Relaxed structures: P-3m1 Ag2F(01-11) on P21/m ZrS3(001)

6 cells of Ag2F(01-11) on 6 of ZrS3(001), with [2-1-10] along [1-20]; the film is strained by +0.5% and +0.0% in the plane and +0.1% along its normal. The learned potential PET-MAD placed the film on the substrate, for up to three pairs of terminations. DFT then relaxed up to 6 Å on each side of the interface, with the rest of the substrate held and the rest of the film rigid, and the same atoms of each slab alone.

The interface (60 Ag, 30 F, 108 S and 36 Zr atoms), relaxed in r2SCAN+rVV10:
234
Lattice="7.2734 5.1429 0 -7.2734 10.2858 0 0 0 50.4" pbc="T T F"
S 0.903 1.978 7.176
S -2.727 5.057 7.17
S 0.91 5.057 7.17
S 4.546 5.057 7.17
S -2.734 7.121 7.176
S 0.903 7.121 7.176
S 4.54 7.121 7.176
S -6.364 10.2 7.17
S -2.727 10.2 7.17
S 0.91 10.2 7.17
S -2.734 12.264 7.176
S 0.903 12.264 7.176
Zr -0.911 6.089 8.745
Zr 2.726 6.089 8.745
Zr 6.362 6.089 8.745
Zr -4.548 11.232 8.745
Zr -0.911 11.232 8.745
Zr 2.726 11.232 8.745
S -0.909 3.518 9.658
S 2.727 3.518 9.658
S -4.546 8.661 9.658
S -0.909 8.661 9.658
S 2.727 8.661 9.658
S -0.909 13.804 9.658
S 0.908 0.942 10.609
S -2.728 6.085 10.609
S 0.908 6.085 10.609
S 4.545 6.085 10.609
S -2.728 11.228 10.609
S 0.908 11.228 10.609
Zr 0.909 3.515 11.521
Zr 4.546 3.515 11.521
Zr -2.728 8.658 11.521
Zr 0.909 8.658 11.521
Zr 4.546 8.658 11.521
Zr 0.909 13.801 11.521
S -0.909 2.474 13.081
S 2.727 2.474 13.081
S -0.909 4.537 13.101
S 2.727 4.537 13.101
S 6.364 4.537 13.101
S -4.546 7.617 13.081
S -0.909 7.617 13.081
S 2.727 7.617 13.081
S -4.546 9.68 13.101
S -0.909 9.68 13.101
S 2.727 9.68 13.101
S -0.909 12.76 13.081
S 0.909 1.086 16.12
S 0.909 3.149 16.14
S -2.728 6.229 16.12
S 0.909 6.229 16.12
S 4.546 6.229 16.12
S -2.728 8.292 16.14
S 0.909 8.292 16.14
S 4.546 8.292 16.14
S -2.728 11.371 16.12
S 0.909 11.371 16.12
S -2.728 13.435 16.14
S 0.909 13.435 16.14
Zr -0.909 2.108 17.7
Zr 2.728 2.108 17.7
Zr -4.546 7.251 17.7
Zr -0.909 7.251 17.7
Zr 2.727 7.251 17.7
Zr -0.909 12.394 17.7
S -0.909 4.681 18.597
S 2.727 4.681 18.597
S 6.364 4.681 18.597
S -4.546 9.824 18.597
S -0.909 9.824 18.597
S 2.727 9.824 18.597
S 0.909 2.108 19.57
S -2.728 7.251 19.57
S 0.909 7.251 19.57
S 4.546 7.251 19.57
S -2.728 12.394 19.57
S 0.909 12.394 19.57
Zr -2.728 4.681 20.467
Zr 0.909 4.681 20.467
Zr 4.546 4.681 20.467
Zr -6.364 9.823 20.467
Zr -2.728 9.823 20.467
Zr 0.909 9.823 20.467
S -0.909 3.64 22.027
S 2.728 3.64 22.027
S -0.909 5.703 22.047
S 2.728 5.703 22.047
S 6.364 5.703 22.047
S -4.546 8.783 22.027
S -0.909 8.783 22.027
S 2.727 8.783 22.027
S -4.546 10.846 22.047
S -0.909 10.846 22.047
S 2.727 10.846 22.047
S -0.909 13.925 22.027
S 0.909 2.251 25.067
S -2.728 4.315 25.087
S 0.909 4.315 25.087
S 4.546 4.315 25.087
S -2.728 7.394 25.067
S 0.909 7.394 25.067
S 4.546 7.394 25.067
S -6.364 9.458 25.087
S -2.728 9.458 25.087
S 0.909 9.458 25.087
S -2.728 12.537 25.067
S 0.909 12.537 25.067
Zr -0.909 3.274 26.646
Zr 2.728 3.274 26.646
Zr -4.546 8.417 26.646
Zr -0.909 8.417 26.646
Zr 2.727 8.417 26.646
Zr -0.909 13.56 26.646
S -0.912 5.839 27.528
S 2.731 5.846 27.536
S 6.361 5.849 27.542
S -4.542 10.985 27.545
S -0.909 10.989 27.54
S 2.726 10.995 27.531
S 0.907 3.273 28.523
S 4.545 3.272 28.52
S -2.729 8.417 28.525
S 0.909 8.416 28.514
S 4.548 8.416 28.525
S 0.912 13.558 28.523
Zr 0.906 0.705 29.406
Zr -2.731 5.845 29.393
Zr 0.904 5.846 29.39
Zr 4.537 5.86 29.407
Zr -2.716 10.972 29.406
Zr 0.917 10.983 29.403
S 6.337 4.799 30.936
S -0.938 6.935 30.893
S 2.765 9.897 30.911
S -0.896 1.727 31.033
S 2.722 4.786 30.975
S -0.879 4.866 31.043
S -4.571 6.821 31.049
S 2.684 6.864 31.035
S -4.573 9.952 31.023
S -0.881 9.97 31.044
S -4.511 12.026 30.951
S -0.898 12.048 30.982
F 4.483 3.284 33.608
Ag -0.453 5.084 33.703
F -2.789 5.858 33.653
Ag 2.009 6.85 33.711
Ag 4.366 8.551 33.711
Ag -5.257 9.405 33.665
Ag -0.464 12.818 33.654
F 1.993 1.597 33.781
Ag -0.302 2.272 33.77
Ag 2.167 3.998 33.759
F 6.944 4.973 33.783
F -0.334 7.528 33.76
Ag -2.66 8.267 33.818
F 2.009 9.327 33.761
Ag -0.292 9.967 33.807
Ag -2.9 11.126 33.755
Ag 2.153 11.732 33.794
Ag 4.607 5.691 33.854
Ag -2.249 5.083 36.033
Ag 0.176 6.784 36.043
Ag -2.248 12.799 36.031
Ag 0.184 14.5 36.036
F 0.249 1.528 36.147
F 2.714 3.248 36.116
Ag 0.367 3.962 36.101
F 5.117 4.929 36.141
Ag 2.775 5.692 36.122
Ag 5.199 7.413 36.12
F -2.155 7.513 36.137
Ag -4.493 8.268 36.109
Ag 2.583 8.518 36.051
F 0.254 9.244 36.138
Ag -2.076 9.979 36.136
F 2.709 10.957 36.124
Ag -4.697 11.088 36.052
Ag 0.358 11.693 36.095
Ag 0.748 0.802 38.389
Ag 3.173 2.517 38.389
F 0.872 3.249 38.432
Ag 5.597 4.231 38.389
F 3.297 4.963 38.432
F 5.721 6.678 38.432
Ag -1.676 6.802 38.389
F -3.977 7.535 38.432
Ag 0.748 8.517 38.389
F -1.552 9.249 38.432
Ag 3.173 10.231 38.389
F 0.872 10.963 38.432
Ag -1.436 3.986 38.464
Ag 0.989 5.7 38.464
Ag 3.413 7.415 38.464
Ag -3.86 9.986 38.464
Ag -1.436 11.7 38.464
Ag 0.989 13.415 38.464
Ag 1.369 2.537 40.725
F -0.966 3.3 40.736
Ag 3.794 4.251 40.725
F 1.459 5.014 40.736
Ag 6.218 5.965 40.725
F 3.883 6.728 40.736
Ag -3.48 6.823 40.725
Ag -1.055 8.537 40.725
F -3.39 9.3 40.736
Ag 1.369 10.251 40.725
F -0.966 11.014 40.736
F 1.459 12.728 40.736
Ag -0.861 5.708 40.822
Ag 1.563 7.423 40.822
Ag 3.988 9.137 40.822
Ag -5.71 9.994 40.822
Ag -3.286 11.708 40.822
Ag -0.861 13.423 40.822
Ag -0.423 2.506 43.06
Ag 2.001 4.22 43.06
Ag -2.649 5.667 43.138
Ag 4.426 5.934 43.06
Ag -0.224 7.381 43.138
Ag -2.848 8.506 43.06
Ag 2.2 9.095 43.138
Ag -0.423 10.22 43.06
Ag -5.073 11.667 43.138
Ag 2.001 11.934 43.06
Ag -2.649 13.381 43.138
Ag -0.224 15.095 43.138
F -0.312 4.946 43.286
F 2.112 6.66 43.286
F 4.537 8.374 43.286
F -5.161 9.232 43.286
F -2.737 10.946 43.286
F -0.312 12.66 43.286

The strained slab of P-3m1 Ag2F(01-11) alone (60 Ag and 30 F atoms), relaxed in r2SCAN+rVV10:
90
Lattice="7.2734 5.1429 0 -7.2734 10.2858 0 0 0 23.04" pbc="T T F"
F 2.021 1.596 6.718
F 4.446 3.31 6.717
F 6.87 5.026 6.718
F -2.826 5.885 6.717
F -0.401 7.599 6.719
F 2.024 9.312 6.718
Ag -0.49 5.148 6.808
Ag 1.935 6.862 6.808
Ag 4.36 8.577 6.808
Ag -5.341 9.432 6.808
Ag -2.916 11.147 6.808
Ag -0.491 12.861 6.808
Ag -0.303 2.313 6.894
Ag 2.122 4.027 6.894
Ag 4.546 5.742 6.894
Ag -2.727 8.313 6.894
Ag -0.303 10.028 6.894
Ag 2.121 11.742 6.894
Ag -2.288 5.119 9.131
Ag 0.136 6.833 9.132
Ag 2.561 8.547 9.131
Ag -4.714 11.118 9.132
Ag -2.289 12.832 9.131
Ag 0.135 14.547 9.132
F 0.241 1.549 9.212
F 2.667 3.262 9.211
Ag 0.323 4.013 9.218
F 5.091 4.977 9.211
Ag 2.748 5.726 9.218
Ag 5.171 7.441 9.219
F -2.183 7.549 9.211
Ag -4.527 8.298 9.219
F 0.242 9.263 9.211
Ag -2.102 10.012 9.218
F 2.667 10.977 9.211
Ag 0.323 11.727 9.218
Ag 0.724 0.824 11.487
Ag 3.149 2.539 11.487
F 0.848 3.271 11.53
Ag 5.573 4.253 11.487
F 3.273 4.985 11.53
F 5.697 6.699 11.53
Ag -1.7 6.824 11.487
F -4.001 7.557 11.53
Ag 0.724 8.539 11.487
F -1.576 9.271 11.53
Ag 3.149 10.253 11.487
F 0.848 10.985 11.53
Ag -1.46 4.008 11.562
Ag 0.965 5.722 11.562
Ag 3.389 7.436 11.562
Ag -3.884 10.008 11.562
Ag -1.46 11.722 11.562
Ag 0.965 13.437 11.562
Ag 1.345 2.559 13.823
F -0.99 3.322 13.834
Ag 3.77 4.273 13.823
F 1.435 5.036 13.834
Ag 6.194 5.987 13.823
Ag -3.504 6.845 13.823
F 3.859 6.75 13.834
Ag -1.079 8.559 13.823
F -3.414 9.322 13.834
Ag 1.345 10.273 13.823
F -0.99 11.036 13.834
F 1.435 12.75 13.834
Ag -0.885 5.73 13.919
Ag 1.539 7.445 13.919
Ag 3.964 9.159 13.919
Ag -5.734 10.016 13.919
Ag -3.31 11.73 13.919
Ag -0.885 13.445 13.919
Ag -0.447 2.528 16.157
Ag 1.977 4.242 16.157
Ag -2.673 5.689 16.236
Ag 4.402 5.956 16.157
Ag -0.248 7.403 16.236
Ag -2.872 8.528 16.157
Ag 2.176 9.117 16.236
Ag -0.447 10.242 16.157
Ag -5.097 11.688 16.236
Ag 1.977 11.956 16.157
Ag -2.673 13.403 16.236
Ag -0.248 15.117 16.236
F -0.336 4.968 16.383
F 2.088 6.682 16.383
F 4.513 8.396 16.383
F -5.185 9.254 16.383
F -2.761 10.968 16.383
F -0.336 12.682 16.383
